Relaxed point defects in InGa7As8 (F-43m)

Each is one defect in a periodic cell, named by the atoms that it adds and removes. Nearby atoms may have rearranged, and its site needn't be the most stable one. Unless it was free, the lattice is the bulk crystal's, which may come from another functional.

One interstitial Zn atom (As64Ga56In8Zn, charge +1, atomic moments summing to 0.6 μB), relaxed in r2SCAN:
129
Lattice="-11.448 0 11.448 0 11.448 11.448 -11.448 11.448 0" pbc="T T T"
Ga -2.864 2.862 0.001
Ga -2.862 0 2.862
Ga -5.721 2.862 2.86
Ga -0.001 2.862 2.863
Ga -8.573 5.729 2.856
Ga -2.862 5.72 2.861
Ga -11.441 8.597 2.854
Ga -5.73 8.572 2.858
Ga -8.598 11.438 2.856
As -4.292 4.291 4.293
As -7.154 7.154 4.296
As -10.017 10.016 4.296
As -12.879 12.879 4.293
In -5.726 0.009 5.724
Ga -8.576 2.857 5.726
Ga -2.86 2.862 5.722
In -11.447 5.738 5.727
Ga -5.722 5.72 5.722
Ga -14.318 8.597 5.729
Ga -8.583 8.586 5.724
Ga -2.858 8.573 5.729
Ga -11.449 11.448 5.723
Ga -8.6 14.318 5.732
As -7.154 4.293 7.155
As -9.957 7.215 7.216
As -4.294 7.153 7.155
As -12.876 10.015 7.155
As -7.207 9.964 7.208
As -15.682 12.936 7.212
As -10.016 12.875 7.155
As -12.932 15.687 7.206
Ga -11.445 2.857 8.595
Ga -5.726 2.856 8.577
Ga -14.317 5.726 8.598
Ga -8.588 5.72 8.586
Ga -2.855 5.728 8.574
Ga -11.449 8.585 8.59
Ga -5.723 8.587 8.583
Ga -14.314 11.439 8.574
Ga -8.586 11.445 8.587
Ga -2.857 11.439 8.597
Ga -11.438 14.317 8.571
Ga -5.732 14.317 8.601
Ga -8.586 17.174 8.587
Ga -11.438 20.03 8.591
As -12.923 12.926 9.934
As -15.702 15.705 9.942
As -10.018 4.291 10.019
As -12.88 7.152 10.019
As -7.218 7.217 9.954
As -15.736 10.001 10.004
As -9.966 9.965 9.965
As -4.295 10.016 10.019
As -18.613 12.885 10.007
As -7.155 12.875 10.017
As -10.002 15.738 10.003
As -12.882 18.611 10.007
In -11.448 0.007 11.446
Ga -8.594 2.856 11.446
In -17.177 5.735 11.447
In -5.729 5.739 11.443
Ga -14.313 8.574 11.443
Ga -8.591 8.586 11.448
Ga -2.853 8.596 11.442
Ga -17.233 11.374 11.387
In -11.449 11.458 11.446
Ga -14.313 14.311 11.362
Ga -8.571 14.316 11.44
Ga -11.38 17.223 11.386
Ga -8.589 20.03 11.439
Ga -11.45 5.721 11.45
Ga -5.723 11.448 11.45
As -15.776 12.84 12.842
As -12.847 15.766 12.848
As -12.879 4.291 12.879
As -15.683 7.21 12.937
As -10.017 7.152 12.879
As -12.918 9.941 12.919
As -18.617 10 12.881
As -7.155 10.014 12.877
As -21.409 12.935 12.937
As -9.935 12.925 12.922
As -4.292 12.879 12.88
As -18.676 15.703 12.919
As -7.206 15.687 12.933
As -10.004 18.613 12.882
As -15.695 18.68 12.924
As -12.932 21.414 12.933
Ga -8.597 5.727 14.317
Ga -11.443 8.574 14.313
Ga -5.728 8.596 14.318
Ga -14.312 11.354 14.312
Ga -8.574 11.439 14.314
Ga -17.256 14.308 14.307
Zn -14.311 14.297 14.316
Ga -11.36 14.31 14.313
Ga -14.309 17.245 14.307
As -12.937 7.212 15.682
As -15.705 9.938 15.704
As -10.003 10.001 15.737
As -18.687 12.925 15.696
As -7.213 12.937 15.681
As -21.416 15.689 15.689
As -9.942 15.706 15.702
As -18.614 18.612 15.738
As -12.925 18.682 15.694
As -15.688 21.415 15.688
As -12.839 12.838 15.779
As -15.773 15.769 15.774
In -11.448 5.735 17.175
Ga -11.384 11.375 17.235
In -17.176 11.457 17.174
Ga -17.237 17.227 17.24
Ga -20.03 20.032 17.18
Ga -14.307 14.307 17.259
As -12.882 10 18.617
As -10.005 12.885 18.614
As -18.618 15.741 18.618
As -15.736 18.613 18.616
As -15.698 12.924 18.687
As -12.919 15.703 18.678
As -21.405 18.661 18.662
As -18.655 21.412 18.657
Ga -17.178 20.032 20.031
Ga -20.033 22.884 20.034
As -12.938 12.937 21.407
As -15.69 15.688 21.416
As -18.662 18.663 21.404
As -21.411 21.412 21.412

One interstitial O atom (As32Ga28In4O, charge -2), loosely relaxed in r2SCAN:
65
Lattice="0 11.448 0 -11.448 0 0 0 0 11.448" pbc="T T T"
Ga -8.574 2.882 0.011
Ga -0.007 5.788 0.002
Ga -8.605 8.603 0.002
Ga -2.887 8.562 0.005
In -0.095 0.062 0.09
Ga -2.632 2.627 0.272
As -4.466 1.446 1.437
As -1.443 4.455 1.441
As -10.006 7.172 1.445
As -7.172 10.01 1.443
As -9.885 1.468 1.469
O -1.508 1.498 1.507
As -7.233 4.287 1.497
As -4.292 7.215 1.482
As -1.488 9.864 1.485
Ga -2.632 0.278 2.629
Ga -0.27 2.629 2.635
Ga -8.562 0.018 2.878
Ga -5.798 2.887 2.884
Ga -8.625 5.72 2.917
Ga -2.885 5.797 2.881
Ga -5.697 8.636 2.891
Ga -0.007 8.563 2.883
As -10.033 4.146 4.149
As -4.129 10.061 4.125
As -7.22 1.492 4.289
As -4.297 4.301 4.295
As -7.158 7.185 4.298
As -1.487 7.216 4.286
As -10.031 10.042 4.301
As -1.441 1.446 4.464
Ga -8.62 2.908 5.709
In -11.419 5.666 5.688
Ga -5.731 5.743 5.728
Ga -8.602 8.601 5.734
Ga -2.893 8.637 5.693
In -5.687 11.394 5.679
Ga -11.446 0.007 5.792
Ga -2.889 2.885 5.797
As -10.004 1.456 7.17
As -4.298 1.489 7.214
As -7.168 4.317 7.163
As -1.503 4.288 7.231
As -9.987 7.211 7.204
As -4.3 7.186 7.153
As -7.221 9.983 7.214
As -1.447 10.012 7.169
Ga -8.612 0.006 8.608
Ga -2.883 0.019 8.559
Ga -5.715 2.907 8.617
Ga -0.014 2.883 8.571
Ga -8.603 5.745 8.597
Ga -2.925 5.719 8.624
Ga -5.737 8.603 8.594
Ga -0.006 8.603 8.601
As -1.473 1.47 9.88
As -7.174 1.454 10.001
As -4.157 4.146 10.029
As -10.035 4.31 10.032
As -7.208 7.214 9.979
As -1.45 7.173 10.001
As -9.998 9.99 9.994
As -4.305 10.041 10.028
Ga -5.794 0.007 11.444
In -5.695 5.668 11.411

One interstitial O atom (As32Ga28In4O), loosely relaxed in r2SCAN:
65
Lattice="0 11.448 0 -11.448 0 0 0 0 11.448" pbc="T T T"
Ga -2.895 2.899 0.016
In -5.733 5.68 0.109
As -7.421 4.195 1.339
As -4.321 1.388 1.369
As -1.444 4.339 1.446
As -10.023 7.181 1.42
As -7.149 10.031 1.421
As -9.992 1.485 1.469
As -4.22 7.219 1.515
As -1.515 9.965 1.48
Ga -5.99 2.696 2.586
Ga -8.574 0.029 2.845
Ga -0.013 2.882 2.841
Ga -8.618 5.71 2.839
Ga -11.39 8.674 2.836
Ga -2.895 11.447 2.847
Ga -2.687 5.912 2.907
Ga -5.721 8.598 2.86
O -5.041 4.199 3.068
As -9.994 4.255 4.236
As -4.252 9.978 4.246
As -1.444 1.431 4.259
As -7.229 1.49 4.26
As -7.149 7.134 4.261
As -1.352 7.354 4.283
As -9.982 10.069 4.276
As -4.043 4.613 4.482
Ga 0 0.019 5.706
Ga -2.866 2.829 5.716
Ga -8.603 2.899 5.715
Ga -8.588 8.573 5.68
Ga -2.843 8.64 5.734
In -5.738 11.444 5.747
In -11.442 5.74 5.765
Ga -5.719 5.822 5.814
As -10.038 1.465 7.135
As -4.254 1.5 7.218
As -7.161 4.325 7.155
As -1.546 4.268 7.193
As -9.945 7.237 7.222
As -4.285 7.242 7.201
As -7.242 9.948 7.2
As -1.428 10.069 7.167
Ga -8.619 0.004 8.55
Ga -0.055 2.891 8.544
Ga -2.864 0.041 8.608
Ga -5.739 2.892 8.585
Ga -8.564 5.765 8.608
Ga -2.894 5.756 8.611
Ga -5.747 8.619 8.614
Ga -0.001 8.615 8.581
As -10.09 4.333 9.939
As -7.192 1.436 9.968
As -1.498 1.532 9.974
As -4.266 4.264 9.979
As -7.176 7.211 10.011
As -1.441 7.182 10.01
As -9.971 9.983 9.962
As -4.301 10.034 10.003
Ga -8.733 2.837 11.31
Ga -0.019 5.747 11.441
Ga -8.585 8.602 11.441
Ga -2.892 8.59 11.443
Ga -5.748 11.442 11.394
In -0.04 11.447 11.445

One interstitial C atom (As32CGa28In4, charge +2), loosely relaxed in r2SCAN:
65
Lattice="0 11.448 0 -11.448 0 0 0 0 11.448" pbc="T T T"
Ga -5.73 0.022 0.03
Ga -0.003 5.769 0
Ga -8.563 8.601 -0.001
Ga -2.911 8.559 0.008
In -5.817 5.587 0.177
As -4.027 1.321 1.332
As -1.414 4.339 1.424
As -10.021 7.2 1.428
As -10.115 1.461 1.465
As -4.287 7.194 1.518
As -1.479 9.884 1.498
As -7.162 10.05 1.457
As -7.551 4.125 1.638
C -6.793 2.912 2.845
Ga -2.762 5.845 2.847
Ga -8.758 11.395 2.768
Ga -4.881 2.88 2.888
Ga -0.071 2.884 2.884
Ga -11.409 8.609 2.881
Ga -5.738 8.61 2.882
Ga -2.756 11.37 2.904
Ga -8.769 5.825 3
As -7.462 1.671 4.092
As -4.265 10.008 4.244
As -1.419 1.426 4.338
As -10.113 4.302 4.304
As -7.16 7.161 4.298
As -1.467 7.31 4.27
As -10.019 10.027 4.343
As -4.024 4.436 4.444
In -5.771 0.179 5.58
Ga -5.738 5.73 5.734
Ga -0.008 0.003 5.768
Ga -2.76 2.854 5.845
Ga -8.763 2.99 5.815
In -0.096 5.816 5.835
Ga -8.564 8.613 5.755
Ga -2.905 8.632 5.756
As -10.023 1.427 7.195
As -4.277 1.522 7.205
As -7.163 4.301 7.159
As -4.31 7.167 7.166
As -9.939 7.253 7.242
As -7.169 10.046 7.163
As -1.448 10.028 7.178
As -1.478 4.265 7.324
Ga -8.563 0.005 8.597
Ga -2.906 0.006 8.567
Ga -11.415 2.889 8.615
Ga -5.738 2.889 8.613
Ga -8.564 5.768 8.606
Ga -2.906 5.759 8.644
Ga -5.719 8.616 8.593
Ga -0.005 8.609 8.608
As -1.473 1.488 9.903
As -10.017 4.342 10.017
As -4.278 4.256 10.02
As -7.17 7.186 10.024
As -1.445 7.182 10.028
As -9.934 9.969 9.964
As -4.303 10.04 10.038
As -7.159 1.458 10.051
Ga -8.769 2.761 11.386
Ga -2.764 2.912 11.372
In -0.094 11.374 11.395

One interstitial C atom (As32CGa28In4, charge +4), loosely relaxed in r2SCAN:
65
Lattice="0 11.448 0 -11.448 0 0 0 0 11.448" pbc="T T T"
Ga -5.714 0.026 0
Ga -2.883 2.884 0.019
Ga -0.023 5.728 0.021
Ga -8.677 8.673 0.039
In -0.102 0.076 0.099
In -5.621 5.562 0.104
As -4.296 1.44 1.434
As -1.435 4.297 1.433
As -10.016 7.146 1.413
As -7.13 10.014 1.39
As -9.966 1.512 1.504
As -7.256 4.191 1.491
As -4.229 7.23 1.45
As -1.521 9.954 1.522
Ga -8.575 -0.001 2.791
Ga -8.596 5.732 2.828
Ga -5.72 8.585 2.812
Ga 0.001 8.588 2.821
Ga -2.88 0.02 2.879
Ga -5.701 2.85 2.885
Ga -0.022 2.882 2.881
Ga -2.86 5.718 2.858
As -7.232 1.437 4.227
As -9.898 4.223 4.233
As -7.115 7.121 4.21
As -1.45 7.227 4.23
As -4.218 9.893 4.217
As -10.071 10.096 4.183
As -1.436 1.439 4.296
As -4.296 4.312 4.293
Ga -8.621 8.614 5.39
In -5.613 0.029 5.615
In -0.097 5.566 5.623
Ga -0.001 0.024 5.713
Ga -8.575 2.812 5.721
Ga -2.885 2.854 5.698
Ga -5.72 5.743 5.717
Ga -2.814 8.583 5.719
As -10.005 1.417 7.142
As -7.086 4.213 7.087
As -4.212 7.119 7.112
As -1.397 10.017 7.126
As -4.225 1.441 7.231
As -1.489 4.194 7.252
As -9.713 7.361 7.31
As -7.357 9.666 7.349
C -8.148 8.085 8.145
Ga -8.65 0.019 8.645
Ga -2.793 0.001 8.574
Ga -11.438 2.814 8.593
Ga -5.72 2.812 8.577
Ga -8.589 5.387 8.576
Ga -2.825 5.734 8.591
Ga -5.391 8.611 8.62
Ga -0.045 8.675 8.671
As -7.308 7.357 9.705
As -4.233 4.228 9.894
As -7.146 1.415 10.002
As -1.505 1.515 9.963
As -1.415 7.148 10.015
As -10.037 10.057 10.033
As -10.076 4.227 10.075
As -4.185 10.096 10.068
Ga -8.596 2.811 11.436
Ga -2.821 8.591 11.446

One interstitial C atom (As32CGa28In4), loosely relaxed in r2SCAN:
65
Lattice="0 11.448 0 -11.448 0 0 0 0 11.448" pbc="T T T"
Ga -8.562 8.634 0
As -10 1.448 1.371
As -4.215 1.412 1.381
As -7.166 4.287 1.421
As -1.427 4.314 1.427
As -10.035 7.229 1.38
As -7.132 10.019 1.427
As -4.212 7.23 1.509
As -1.495 9.95 1.508
Ga -5.616 2.897 2.718
Ga -8.548 5.838 2.726
Ga -0.001 2.829 2.769
Ga -8.619 11.442 2.762
Ga -2.85 0 2.876
Ga -2.833 5.746 2.882
Ga -5.694 8.612 2.88
Ga 0.001 8.592 2.876
As -7.297 1.661 3.941
As -9.749 4.129 3.949
As -1.409 1.452 4.277
As -4.284 4.288 4.266
As -7.157 7.169 4.269
As -1.405 7.157 4.276
As -10 10.043 4.275
As -4.268 10.024 4.275
C -8.169 3.244 4.584
In -5.887 0.161 5.631
In -11.263 5.541 5.641
Ga -11.439 0.012 5.696
Ga -2.847 2.876 5.715
Ga -5.796 5.653 5.674
Ga -8.577 8.606 5.714
Ga -2.842 8.583 5.719
Ga -8.545 2.935 6.42
As -4.304 7.143 7.102
As -1.417 10.032 7.139
As -4.274 1.511 7.163
As -1.44 4.24 7.183
As -9.935 7.179 7.171
As -7.21 10.011 7.181
As -10.095 1.362 7.321
As -7.028 4.443 7.467
Ga -2.893 0.011 8.531
Ga -2.828 5.762 8.526
Ga -11.441 8.56 8.534
Ga -5.69 8.62 8.522
Ga -5.613 2.865 8.697
Ga -0.045 2.884 8.664
Ga -8.592 5.848 8.718
Ga -8.562 11.415 8.66
As -1.531 1.476 9.946
As -9.966 9.919 9.942
As -7.123 1.437 10.039
As -10.019 4.323 10.043
As -4.14 4.284 9.981
As -1.427 7.175 9.996
As -7.164 7.314 9.987
As -4.278 10.024 9.992
Ga -8.569 2.881 11.446
Ga -2.814 2.884 11.445
In -5.677 5.77 11.41
Ga -0.01 5.753 11.447
Ga -2.858 8.594 11.444
Ga -5.695 11.442 11.446
In -0.053 11.392 11.384

One interstitial C atom (As32CGa28In4, charge +1, atomic moments summing to 0.5 μB), loosely relaxed in r2SCAN:
65
Lattice="0 11.448 0 -11.448 0 0 0 0 11.448" pbc="T T T"
Ga -2.833 2.888 0.009
Ga -8.559 8.613 0.01
As -9.993 1.453 1.335
As -4.236 1.435 1.412
As -7.145 4.301 1.376
As -1.433 4.335 1.414
As -10.012 7.21 1.412
As -7.112 10.015 1.413
As -4.199 7.249 1.502
As -1.488 9.959 1.516
Ga -0.033 2.801 2.701
Ga -5.625 2.957 2.724
Ga -8.491 5.821 2.724
Ga -8.643 11.414 2.703
Ga -2.847 0.01 2.886
Ga -2.829 5.767 2.878
Ga -11.437 8.601 2.885
Ga -5.682 8.619 2.878
As -7.313 1.637 3.915
As -9.816 4.136 3.913
As -1.393 1.466 4.274
As -4.273 4.313 4.277
As -7.134 7.174 4.276
As -1.406 7.174 4.276
As -4.277 10.044 4.276
As -9.982 10.054 4.273
C -8.528 2.923 4.613
Ga -11.424 0.022 5.698
In -5.889 0.171 5.656
Ga -2.836 2.884 5.71
In -11.279 5.563 5.653
Ga -5.717 5.73 5.701
Ga -8.563 8.611 5.709
Ga -2.84 8.611 5.715
Ga -8.562 2.884 6.515
As -4.274 7.172 7.13
As -1.406 10.039 7.135
As -4.264 1.524 7.156
As -1.436 4.242 7.189
As -9.921 7.181 7.157
As -7.205 10.009 7.19
As -10.118 1.327 7.386
As -7.01 4.434 7.41
Ga -2.89 0.013 8.521
Ga -2.81 5.763 8.545
Ga -11.431 8.555 8.522
Ga -5.682 8.635 8.545
Ga -5.609 2.867 8.689
Ga -0.062 2.891 8.69
Ga -8.578 5.836 8.689
Ga -8.554 11.385 8.691
As -7.114 1.437 10.033
As -1.551 1.476 9.958
As -10.01 4.331 10.032
As -4.14 4.285 9.974
As -1.408 7.182 9.999
As -7.161 7.308 9.974
As -9.969 9.896 9.958
As -4.263 10.037 9.999
Ga -5.683 0.009 11.446
Ga -8.56 2.886 11.419
Ga -11.438 5.761 11.446
In -5.647 5.801 11.39
Ga -2.839 8.607 11.441
In -0.062 11.385 11.37

One interstitial C atom (As32CGa28In4, charge +3, atomic moments summing to 0.6 μB), loosely relaxed in r2SCAN:
65
Lattice="0 11.448 0 -11.448 0 0 0 0 11.448" pbc="T T T"
Ga -5.714 0.018 0.004
Ga -8.579 2.817 0.001
Ga -2.881 2.881 0.013
Ga -0.015 5.723 0.014
Ga -2.824 8.582 0.005
Ga -8.664 8.654 0.034
In -0.084 0.061 0.078
As -4.295 1.442 1.437
As -1.435 4.297 1.434
As -10.013 7.14 1.416
As -4.238 7.209 1.44
As -7.13 10.005 1.4
As -9.963 1.509 1.5
As -7.223 4.216 1.467
As -1.516 9.953 1.516
Ga -8.571 0.006 2.802
Ga -8.584 5.717 2.825
Ga -5.709 8.573 2.819
Ga -0.005 8.582 2.822
Ga -2.882 0.015 2.88
Ga -5.708 2.859 2.881
Ga -0.015 2.882 2.88
Ga -2.863 5.719 2.86
As -7.209 1.429 4.235
As -9.902 4.222 4.231
As -7.127 7.129 4.221
As -1.442 7.209 4.235
As -4.221 9.901 4.219
As -10.073 10.089 4.182
As -1.438 1.442 4.294
As -4.298 4.313 4.297
Ga -8.636 8.622 5.421
Ga -0.005 0.017 5.713
Ga -8.568 2.812 5.711
Ga -2.883 2.858 5.707
In -11.44 5.653 5.685
Ga -5.727 5.747 5.726
Ga -2.818 8.573 5.706
In -5.696 11.372 5.694
As -10.001 1.411 7.139
As -7.107 4.228 7.104
As -4.222 7.13 7.124
As -1.403 10.008 7.128
As -4.238 1.43 7.208
As -1.469 4.215 7.222
As -9.739 7.359 7.296
As -7.329 9.709 7.328
C -8.15 8.099 8.147
Ga -8.642 0.005 8.641
Ga -2.806 0.007 8.569
Ga -5.714 2.813 8.566
Ga 0 2.818 8.576
Ga -8.605 5.432 8.601
Ga -2.827 5.718 8.581
Ga -5.421 8.624 8.633
Ga -0.041 8.657 8.663
As -7.295 7.357 9.732
As -4.231 4.221 9.899
As -7.141 1.413 10
As -1.502 1.511 9.957
As -1.418 7.14 10.013
As -10.031 10.034 10.029
As -10.074 4.211 10.073
As -4.183 10.09 10.073
In -5.686 5.653 11.437

One interstitial Ni atom (As32Ga28In4Ni, charge +2), relaxed in r2SCAN:
65
Lattice="0 11.448 0 -11.448 0 0 0 0 11.448" pbc="T T T"
Ga -5.731 0.013 0.002
In -5.687 5.593 0.007
Ga -8.601 8.62 0.043
In -0.01 11.416 0.007
As -4.282 1.436 1.426
As -1.416 4.297 1.416
As -10.016 7.16 1.436
As -7.144 10.038 1.436
As -9.967 1.476 1.474
As -7.22 4.205 1.5
As -4.255 7.204 1.46
As -1.493 9.942 1.492
Ga -8.577 0.007 2.848
Ga 0.001 2.843 2.841
Ga -8.574 5.726 2.837
Ga -2.851 5.704 2.843
Ga -5.725 8.58 2.837
Ga -2.852 11.446 2.85
Ga -5.713 2.842 2.872
Ga -11.443 8.565 2.87
As -7.199 1.465 4.242
As -9.915 4.21 4.203
As -1.463 7.204 4.25
As -4.206 9.925 4.205
As -1.427 1.435 4.282
As -4.282 4.295 4.281
As -7.136 7.143 4.26
As -10.019 10.051 4.284
Ga -8.621 8.531 5.627
Ga -0.003 0.013 5.73
Ga -8.567 2.833 5.716
Ga -2.876 2.841 5.711
In -0.015 5.592 5.676
Ga -5.71 5.725 5.71
Ga -2.838 8.579 5.722
In -5.675 11.411 5.668
As -7.127 4.279 7.127
As -4.26 7.144 7.136
As -1.438 10.038 7.141
As -10.026 1.458 7.152
As -4.246 1.464 7.197
As -1.501 4.205 7.218
As -10.051 7.238 7.181
As -7.226 10.027 7.23
Ni -8.016 8.024 8.015
Ga -8.559 5.65 8.548
Ga -2.85 0.009 8.572
Ga -8.616 0.054 8.615
Ga -5.718 2.833 8.566
Ga 0.001 2.864 8.601
Ga -2.839 5.726 8.573
Ga -5.626 8.539 8.616
Ga -0.048 8.619 8.598
As -4.203 4.209 9.916
As -7.152 1.458 10.026
As -1.474 1.475 9.966
As -10.016 4.319 10.016
As -7.179 7.244 10.049
As -1.438 7.16 10.015
As -9.957 9.965 9.954
As -4.281 10.053 10.021
Ga -2.841 2.843 11.444
Ga -8.604 2.862 11.446
Ga 0 5.743 11.446
Ga -2.874 8.565 11.441

One interstitial Ni atom (As32Ga28In4Ni, charge +4), relaxed in r2SCAN:
65
Lattice="0 11.448 0 -11.448 0 0 0 0 11.448" pbc="T T T"
Ga -2.864 2.854 0.004
In -5.743 5.638 0.068
Ga -8.609 8.561 0.09
In -0.086 11.424 0.07
As -4.293 1.426 1.405
As -1.427 4.292 1.41
As -10.036 7.131 1.44
As -7.127 10.041 1.388
As -9.948 1.475 1.458
As -7.261 4.198 1.502
As -4.245 7.22 1.46
As -1.523 9.903 1.503
Ga -8.578 0.004 2.837
Ga -2.875 0.002 2.85
Ga -5.716 2.844 2.849
Ga -0.017 2.851 2.838
Ga -2.868 5.702 2.838
Ga -5.719 8.588 2.838
Ga -8.593 5.727 2.869
Ga -11.44 8.572 2.87
As -7.198 1.49 4.22
As -9.957 4.237 4.225
As -7.133 7.16 4.247
As -1.483 7.21 4.224
As -10.006 10.035 4.246
As -4.231 9.968 4.22
As -1.424 1.427 4.268
As -4.292 4.294 4.268
Ga -8.541 8.628 5.631
Ga -11.421 0.007 5.687
Ga -2.876 2.842 5.689
Ga -8.582 2.871 5.704
In -0.086 5.634 5.723
Ga -5.713 5.744 5.688
Ga -2.849 8.585 5.704
In -5.727 11.441 5.712
As -10.007 1.452 7.11
As -7.13 4.318 7.115
As -9.929 7.242 7.101
As -4.269 7.16 7.11
As -1.403 10.041 7.114
As -4.233 1.488 7.184
As -1.526 4.195 7.238
As -7.212 9.956 7.195
Ga -8.543 0.07 8.522
Ga -5.65 8.626 8.521
Ga -2.85 0.005 8.564
Ga -11.437 2.832 8.568
Ga -5.717 2.87 8.565
Ga -8.614 5.614 8.593
Ga -2.889 5.73 8.568
Ga -0.11 8.557 8.594
Ni -9.133 8.038 9.113
As -1.476 1.479 9.938
As -4.241 4.243 9.938
As -7.121 7.241 9.908
As -9.93 10.049 9.91
As -7.132 1.455 9.986
As -10.043 4.264 10.019
As -1.456 7.125 10.02
As -4.266 10.038 9.986
Ga -5.712 0.009 11.397
Ga -8.593 2.834 11.413
Ga -0.003 5.717 11.438
Ga -2.889 8.574 11.413

One interstitial Ni atom (As32Ga28In4Ni, charge +1, atomic moments summing to 0.8 μB), loosely relaxed in r2SCAN:
65
Lattice="0 11.448 0 -11.448 0 0 0 0 11.448" pbc="T T T"
Ga -8.579 8.574 0.03
In -5.652 5.574 0.14
In -0.033 11.4 0.058
As -4.29 1.445 1.407
As -1.422 4.308 1.412
As -10.021 7.159 1.429
As -7.142 10.033 1.396
As -9.961 1.479 1.469
As -7.264 4.185 1.533
As -4.218 7.216 1.495
As -1.521 9.919 1.508
Ga -8.566 0.023 2.837
Ga -2.878 0.018 2.847
Ga -0.002 2.878 2.839
Ga -5.723 8.602 2.834
Ga -5.716 2.841 2.878
Ga -8.601 5.744 2.873
Ga -2.83 5.735 2.869
Ga -11.439 8.584 2.873
As -9.958 4.247 4.237
As -4.25 9.976 4.211
As -7.19 1.469 4.25
As -1.437 1.455 4.264
As -4.291 4.314 4.274
As -7.148 7.177 4.266
As -1.444 7.203 4.258
As -10.01 10.057 4.253
Ga -11.444 0.032 5.688
Ga -8.563 2.882 5.698
Ga -2.88 2.871 5.7
Ga -5.717 5.753 5.704
Ga -8.589 8.619 5.661
Ga -2.851 8.611 5.667
In -0.032 5.654 5.763
In -5.729 11.414 5.751
As -10.008 1.465 7.112
As -7.144 4.328 7.136
As -4.257 7.178 7.103
As -1.467 10.078 7.094
As -4.253 1.509 7.19
As -1.521 4.209 7.247
As -9.99 7.29 7.172
As -7.237 9.932 7.236
Ga -5.633 8.621 8.549
Ga -0.12 8.629 8.537
Ga -8.587 0.058 8.552
Ga -2.856 0.056 8.557
Ga -11.439 2.845 8.583
Ga -5.724 2.888 8.565
Ga -8.588 5.69 8.591
Ga -2.883 5.747 8.579
Ni -8.818 8.02 9.137
As -4.213 4.223 9.949
As -9.982 9.99 9.882
As -7.145 1.455 9.991
As -1.445 1.462 9.963
As -10.023 4.289 10.009
As -6.951 7.171 10.003
As -1.442 7.163 10.005
As -4.257 10.066 9.992
Ga -5.717 0.017 11.417
Ga -8.601 2.844 11.423
Ga -2.829 2.85 11.433
Ga -11.441 5.736 11.432
Ga -2.885 8.586 11.421

One interstitial Ni atom (As32Ga28In4Ni, charge +3, atomic moments summing to 0.7 μB), relaxed in r2SCAN:
65
Lattice="0 11.448 0 -11.448 0 0 0 0 11.448" pbc="T T T"
In -5.745 5.628 0.061
Ga -8.6 8.568 0.076
In -0.093 11.423 0.061
As -4.29 1.43 1.406
As -1.422 4.297 1.415
As -10.031 7.136 1.436
As -7.126 10.043 1.399
As -9.954 1.475 1.46
As -7.264 4.194 1.505
As -4.246 7.214 1.461
As -1.526 9.902 1.505
Ga -8.581 0.004 2.835
Ga -2.877 0 2.847
Ga -5.719 2.842 2.846
Ga -0.013 2.851 2.838
Ga -2.868 5.706 2.837
Ga -5.718 8.587 2.835
Ga -8.597 5.727 2.865
Ga -11.441 8.568 2.864
As -7.198 1.487 4.226
As -9.958 4.241 4.231
As -7.135 7.16 4.25
As -1.48 7.209 4.231
As -10.008 10.033 4.247
As -4.234 9.969 4.225
As -1.426 1.426 4.269
As -4.293 4.293 4.268
Ga -8.546 8.624 5.631
Ga -11.422 0.008 5.686
Ga -2.879 2.839 5.685
Ga -8.577 2.872 5.697
In -0.092 5.628 5.715
Ga -5.712 5.743 5.686
Ga -2.848 8.59 5.697
In -5.732 11.435 5.712
As -10.004 1.453 7.113
As -7.126 4.316 7.121
As -9.935 7.234 7.101
As -4.268 7.163 7.112
As -1.404 10.044 7.12
As -4.236 1.485 7.187
As -1.529 4.193 7.238
As -7.217 9.952 7.203
Ga -8.548 0.066 8.529
Ga -5.655 8.621 8.528
Ga -2.85 0.009 8.56
Ga -11.44 2.832 8.568
Ga -5.712 2.871 8.56
Ga -8.616 5.627 8.569
Ga -2.889 5.728 8.568
Ga -0.094 8.554 8.569
Ni -9.125 8.044 9.122
As -1.478 1.483 9.948
As -4.238 4.242 9.949
As -7.113 7.235 9.929
As -9.934 10.055 9.931
As -7.13 1.456 9.988
As -10.037 4.272 10.013
As -1.448 7.132 10.011
As -4.264 10.038 9.988
Ga -5.711 0.009 11.399
Ga -8.597 2.833 11.41
Ga -2.86 2.859 11.446
Ga -0.001 5.72 11.433
Ga -2.888 8.569 11.409
